Relaxed point defects in Li2BSnCuS5 (C2221)

Each is one defect in a periodic cell, named by the atoms that it adds and removes. Nearby atoms may have rearranged, and its site needn't be the most stable one. Unless it was free, the lattice is the bulk crystal's, which may come from another functional.

Ni in place of one Cu atom (B8Cu7Li16NiS40Sn8, charge +1, atomic moments summing to 1.8 μB), loosely relaxed in r2SCAN:
80
Lattice="0 10.5951 0 0 5.2975 -10.4538 -13.2265 2.6488 5.2269" pbc="T T T"
S -2.115 9.405 -9.33
S -2.121 14.698 -9.338
S 0 6.348 -9.146
Cu -1.058 7.974 -7.821
Li -3.589 10.591 -7.847
Cu -1.087 13.245 -7.842
Li -3.574 15.891 -7.847
S -5.099 9.284 -6.657
S -5.085 14.58 -6.669
S -0.006 4.242 -6.534
S -8.157 6.637 -6.438
S -2.141 11.794 -6.354
S -8.122 11.919 -6.415
S -2.128 6.495 -6.342
Li -6.526 5.307 -5.255
B -1.09 5.27 -5.243
Li -9.657 7.946 -5.234
Sn -3.837 7.945 -5.227
Cu -12.129 10.579 -5.233
Li -6.526 10.588 -5.213
B -1.091 10.622 -5.219
Li -9.615 13.246 -5.233
Sn -3.833 13.244 -5.229
Cu -12.13 15.906 -5.23
S -2.14 4.097 -4.108
S -2.128 9.396 -4.12
S -8.123 14.575 -4.05
S -8.159 9.259 -4.031
S -0.007 11.649 -3.929
S -13.216 14.305 -3.928
S -5.101 6.605 -3.803
S -5.088 11.909 -3.792
S -11.086 12.057 -3.752
S -11.098 6.775 -3.715
Cu -1.087 2.647 -2.62
Sn -9.394 5.314 -2.614
Li -3.59 5.3 -2.615
Cu -1.059 7.918 -2.639
B -12.176 7.953 -2.603
Li -6.701 7.95 -2.61
Sn -9.401 10.625 -2.596
Li -3.576 10.598 -2.617
B -12.12 13.274 -2.646
Li -6.692 13.261 -2.614
S -11.131 9.186 -1.463
S -11.082 14.451 -1.5
S -5.075 3.982 -1.419
S -5.08 9.28 -1.441
S -13.213 12.232 -1.329
S -8.135 6.646 -1.175
S -8.122 11.946 -1.176
S -2.116 6.486 -1.132
S -2.121 11.787 -1.125
Sn -3.81 2.646 0.006
Cu -12.134 5.295 -0.005
Li -6.519 5.3 -0.007
B -1.053 5.297 -0.005
Li -9.651 7.95 -0.004
Sn -3.809 7.947 -0.011
Ni -12.341 10.595 -0.006
Li -6.508 10.596 -0.009
B -1.068 10.595 -0.005
Li -9.65 13.242 -0.008
S -8.134 3.954 1.163
S -8.122 9.249 1.162
S -13.215 8.958 1.319
S -5.082 1.311 1.433
S -5.076 6.611 1.414
S -11.082 6.738 1.489
S -11.131 12.004 1.45
Li -6.7 2.651 2.596
Sn -9.393 5.283 2.604
B -12.12 7.917 2.635
Li -6.69 7.937 2.602
Sn -9.401 10.566 2.586
B -12.175 13.237 2.592
S -11.097 3.819 3.704
S -11.087 9.134 3.74
S -13.215 6.885 3.919
S -13.224 12.193 3.91

Ni in place of one Cu atom (B8Cu7Li16NiS40Sn8, atomic moments summing to 0.9 μB), loosely relaxed in r2SCAN:
80
Lattice="0 10.5951 0 0 5.2975 -10.4538 -13.2265 2.6488 5.2269" pbc="T T T"
S -2.117 9.406 -9.331
S -2.133 14.701 -9.332
S -0.006 6.348 -9.157
Cu -1.086 13.245 -7.853
Cu -1.068 7.967 -7.817
Li -3.584 10.596 -7.848
Li -3.582 15.898 -7.846
S -5.09 9.282 -6.652
S -5.078 14.571 -6.66
S 0.001 4.25 -6.545
S -2.117 6.489 -6.36
S -8.143 6.64 -6.441
S -2.117 11.782 -6.363
S -8.113 11.912 -6.428
Li -6.52 5.311 -5.255
B -1.053 5.297 -5.239
Sn -3.781 7.945 -5.23
Li -9.636 7.951 -5.234
Cu -12.127 10.59 -5.23
Li -6.52 10.591 -5.212
B -1.053 10.602 -5.23
Li -9.601 13.248 -5.236
Sn -3.773 13.244 -5.231
Cu -12.128 15.902 -5.239
S -2.115 4.115 -4.104
S -2.116 9.408 -4.108
S -8.146 9.266 -4.027
S -8.115 14.586 -4.042
S 0 11.651 -3.925
S -13.218 14.298 -3.931
S -5.094 6.617 -3.811
S -5.079 11.924 -3.801
S -11.081 12.066 -3.76
S -11.09 6.765 -3.744
Cu -1.086 2.651 -2.611
Sn -9.425 5.313 -2.614
Li -3.585 5.303 -2.622
B -12.165 7.949 -2.628
Li -6.702 7.949 -2.614
Cu -1.069 7.931 -2.644
Sn -9.444 10.592 -2.608
Li -3.579 10.597 -2.621
B -12.138 13.258 -2.636
Li -6.698 13.254 -2.615
S -11.15 9.169 -1.49
S -11.087 14.447 -1.499
S -5.085 3.988 -1.425
S -5.086 9.279 -1.436
S -0.006 9.552 -1.308
S -13.179 12.195 -1.308
S -8.143 6.65 -1.177
S -8.137 11.932 -1.193
S -2.118 6.491 -1.137
S -2.131 11.79 -1.132
Sn -3.784 2.656 0.005
Cu -12.128 5.3 -0.008
Li -6.53 5.302 -0.006
B -1.059 5.3 -0.007
Sn -3.785 7.941 -0.01
Li -9.667 7.973 -0.013
Ni -12.18 10.596 -0.01
Li -6.524 10.598 -0.01
B -1.073 10.597 -0.005
Li -9.664 13.227 -0.007
S -8.147 3.958 1.164
S -8.138 9.265 1.172
S -13.181 9.001 1.295
S -5.09 1.32 1.423
S -5.086 6.615 1.417
S -11.086 6.75 1.483
S -11.152 12.03 1.469
Li -6.7 2.661 2.597
Sn -9.424 5.292 2.604
B -12.138 7.938 2.619
Li -6.698 7.952 2.601
Sn -9.44 10.589 2.591
B -12.167 13.246 2.609
S -11.092 3.832 3.729
S -11.084 9.129 3.746
S -13.218 6.897 3.917

Ni in place of one Cu atom (B8Cu7Li16NiS40Sn8, charge +2, atomic moments summing to 2.7 μB), loosely relaxed in r2SCAN:
80
Lattice="0 10.5951 0 0 5.2975 -10.4538 -13.2265 2.6488 5.2269" pbc="T T T"
S -2.114 9.402 -9.33
S -2.113 14.7 -9.344
Cu -1.046 7.966 -7.827
Li -3.586 10.59 -7.846
Cu -1.081 13.248 -7.845
Li -3.569 15.892 -7.845
S -5.097 9.288 -6.66
S -5.083 14.585 -6.674
S -0.004 4.244 -6.537
S -8.164 6.636 -6.435
S -2.141 11.799 -6.351
S -8.13 11.923 -6.413
S -2.121 6.495 -6.338
Li -6.527 5.305 -5.253
B -1.095 5.269 -5.238
Li -9.657 7.945 -5.233
Sn -3.851 7.947 -5.232
Cu -12.135 10.587 -5.249
Li -6.525 10.589 -5.213
B -1.097 10.622 -5.224
Li -9.624 13.244 -5.233
Sn -3.853 13.243 -5.23
Cu -12.136 15.898 -5.22
S -2.141 4.094 -4.112
S -2.122 9.396 -4.123
S -8.131 14.568 -4.053
S -8.166 9.26 -4.034
S -13.216 8.997 -3.917
S -0.006 11.648 -3.926
S -13.223 14.306 -3.929
S -5.1 6.6 -3.801
S -5.085 11.904 -3.785
S -11.095 6.771 -3.715
S -11.098 12.056 -3.748
Cu -1.082 2.648 -2.618
Sn -9.38 5.314 -2.617
Li -3.587 5.303 -2.615
Cu -1.045 7.926 -2.635
B -12.163 7.957 -2.605
Li -6.7 7.952 -2.611
Sn -9.393 10.628 -2.602
Li -3.569 10.598 -2.617
B -12.125 13.273 -2.641
Li -6.69 13.263 -2.614
S -11.129 9.189 -1.46
S -11.087 14.449 -1.5
S -5.069 3.985 -1.425
S -5.076 9.285 -1.447
S -13.222 12.233 -1.329
S -8.134 6.651 -1.169
S -8.122 11.951 -1.172
S -2.115 6.49 -1.132
S -2.112 11.787 -1.118
Sn -3.822 2.645 0.009
Cu -12.139 5.295 -0.006
Li -6.514 5.3 -0.007
B -1.069 5.298 -0.004
Sn -3.823 7.95 -0.014
Li -9.652 7.951 -0.004
Ni -12.36 10.594 -0.006
Li -6.504 10.595 -0.009
B -1.06 10.595 -0.005
Li -9.65 13.241 -0.007
S -8.132 3.949 1.156
S -8.123 9.243 1.158
S -13.222 8.957 1.32
S -5.078 1.306 1.437
S -5.071 6.608 1.419
S -11.129 12.002 1.448
S -11.088 6.739 1.489
Li -6.698 2.648 2.599
Sn -9.378 5.281 2.608
B -12.124 7.917 2.631
Li -6.688 7.934 2.603
Sn -9.393 10.562 2.59
B -12.163 13.234 2.593
S -11.092 3.823 3.703
S -11.096 9.134 3.737
S -13.222 6.885 3.92
S -13.215 12.193 3.908

Ni in place of one Cu atom (B18Cu17Li36NiS90Sn18, charge -1), loosely relaxed in r2SCAN:
180
Lattice="13.2265 7.9463 0 13.2265 -7.9463 0 0 0 -15.6807" pbc="T T T"
Sn 9.426 -5.289 -15.651
B 12.172 -2.612 -15.67
Li 16.79 -2.588 -15.672
S 11.104 -3.814 -14.55
S 24.32 -1.197 -14.565
S 11.07 1.465 -14.555
S 18.328 -1.318 -14.472
S 5.089 1.319 -14.497
S 18.305 3.946 -14.519
S 13.222 -6.897 -14.376
S 13.257 -1.542 -14.425
S 13.22 3.676 -14.378
S 8.116 -1.329 -14.259
S 15.301 1.406 -14.258
S 8.124 3.988 -14.261
S 15.344 -3.828 -14.206
S 2.123 -1.198 -14.197
S 21.344 1.308 -14.249
Cu 12.132 -5.288 -13.075
Sn 17.012 -5.279 -13.092
Li 9.638 -2.635 -13.076
B 14.278 -2.614 -13.097
Li 19.74 -2.636 -13.061
B 1.065 0.001 -13.073
Li 6.514 0 -13.071
Cu 12.137 0.002 -13.117
Li 22.862 -0.007 -13.079
Sn 17.003 0.053 -13.1
B 14.3 2.614 -13.098
Li 19.74 2.646 -13.07
Li 9.622 2.659 -13.078
Cu 12.136 5.288 -13.081
Sn 17.019 5.275 -13.085
S 15.354 -1.444 -11.965
S 2.127 1.196 -11.951
S 15.36 3.816 -11.959
S 8.137 -3.965 -11.889
S 21.363 -1.318 -11.871
S 8.13 1.329 -11.881
S 13.223 -3.683 -11.773
S 13.22 1.591 -11.767
S 13.227 6.894 -11.766
S 5.085 -1.333 -11.654
S 18.313 -3.974 -11.638
S 11.106 -1.448 -11.591
S 24.325 1.189 -11.587
S 18.328 1.334 -11.638
S 11.096 3.838 -11.583
Sn 9.432 -5.297 -10.465
Cu 14.315 -5.29 -10.467
Li 6.7 -2.652 -10.462
B 12.159 -2.647 -10.465
Li 16.804 -2.63 -10.479
Li 3.582 -0.006 -10.469
Sn 9.435 -0.003 -10.465
Cu 14.321 -0.002 -10.468
Li 19.923 0.005 -10.461
B 25.387 -0.002 -10.46
Li 6.7 2.646 -10.458
B 12.161 2.641 -10.464
Li 16.82 2.644 -10.463
Sn 9.433 5.294 -10.456
Cu 14.324 5.285 -10.47
S 11.095 -3.839 -9.335
S 18.319 -1.334 -9.267
S 24.327 -1.192 -9.33
S 5.089 1.31 -9.274
S 11.092 1.46 -9.329
S 18.315 3.97 -9.265
S 13.227 -6.897 -9.152
S 13.227 3.695 -9.151
S 13.225 -1.599 -9.15
S 15.355 -3.837 -8.974
S 8.13 -1.329 -9.036
S 2.126 -1.196 -8.967
S 21.365 1.322 -9.033
S 15.355 1.456 -8.97
S 8.132 3.966 -9.029
Sn 17.021 -5.297 -7.85
Cu 12.136 -5.293 -7.844
Li 9.635 -2.647 -7.847
B 14.294 -2.645 -7.844
Li 19.748 -2.648 -7.84
B 1.066 0 -7.843
Li 6.523 0 -7.844
Cu 12.131 0 -7.842
Sn 17.024 0 -7.843
Li 22.867 0 -7.843
Li 9.635 2.647 -7.839
B 14.294 2.646 -7.843
Li 19.749 2.649 -7.847
Cu 12.136 5.294 -7.84
Sn 17.021 5.297 -7.836
S 8.132 -3.966 -6.657
S 15.354 -1.454 -6.716
S 21.365 -1.321 -6.654
S 2.125 1.197 -6.718
S 8.129 1.329 -6.651
S 15.355 3.837 -6.712
S 13.227 -3.693 -6.534
S 13.225 1.6 -6.536
S 13.227 6.898 -6.534
S 18.315 -3.969 -6.422
S 11.091 -1.459 -6.357
S 5.088 -1.308 -6.413
S 24.326 1.193 -6.356
S 18.32 1.336 -6.42
S 11.094 3.839 -6.351
Sn 9.432 -5.293 -5.229
Cu 14.324 -5.284 -5.215
Li 6.699 -2.645 -5.23
B 12.16 -2.639 -5.222
Li 16.819 -2.642 -5.223
Li 3.582 0.008 -5.217
Sn 9.434 0.004 -5.221
Cu 14.321 0.004 -5.217
Li 19.923 -0.004 -5.227
B 25.386 0.003 -5.226
B 12.158 2.647 -5.221
Li 16.804 2.631 -5.207
Li 6.7 2.653 -5.226
Sn 9.43 5.298 -5.221
Cu 14.316 5.29 -5.218
S 11.097 -3.837 -4.102
S 24.325 -1.188 -4.1
S 11.106 1.448 -4.095
S 18.329 -1.333 -4.049
S 5.085 1.335 -4.032
S 18.313 3.974 -4.048
S 13.226 -6.893 -3.919
S 13.22 -1.589 -3.918
S 13.222 3.685 -3.913
S 8.13 -1.329 -3.806
S 21.363 1.318 -3.814
S 8.137 3.964 -3.797
S 15.359 -3.815 -3.727
S 2.128 -1.194 -3.735
S 15.354 1.447 -3.721
Cu 12.135 -5.288 -2.604
Sn 17.018 -5.274 -2.602
Li 9.623 -2.658 -2.607
B 14.3 -2.612 -2.587
Li 19.739 -2.645 -2.616
Sn 17.004 -0.053 -2.586
B 1.065 0 -2.612
Li 6.514 0 -2.617
Cu 12.137 -0.002 -2.569
Li 22.862 0.007 -2.607
Li 9.638 2.634 -2.61
B 14.276 2.615 -2.589
Li 19.74 2.637 -2.625
Cu 12.132 5.289 -2.61
Sn 17.012 5.28 -2.595
S 2.122 1.199 -1.488
S 15.344 3.829 -1.481
S 8.124 -3.987 -1.426
S 15.3 -1.404 -1.428
S 21.344 -1.307 -1.437
S 8.116 1.328 -1.427
S 13.22 -3.675 -1.307
S 13.257 1.542 -1.26
S 13.223 6.898 -1.309
S 18.303 -3.945 -1.167
S 5.089 -1.318 -1.189
S 18.327 1.32 -1.215
S 11.07 -1.464 -1.13
S 24.319 1.198 -1.12
S 11.103 3.814 -1.136
Cu 14.306 -5.285 -0.005
Li 6.697 -2.659 -0.007
Li 3.581 0.001 -0.003
Sn 9.42 0 -0.002
Ni 14.314 0 -0.001
Li 19.915 0.001 -0.003
B 25.378 0.001 -0.002
B 12.171 2.613 -0.016
Li 16.79 2.591 -0.014
Li 6.696 2.66 0.001
Sn 9.427 5.29 -0.035
Cu 14.307 5.285 0.001
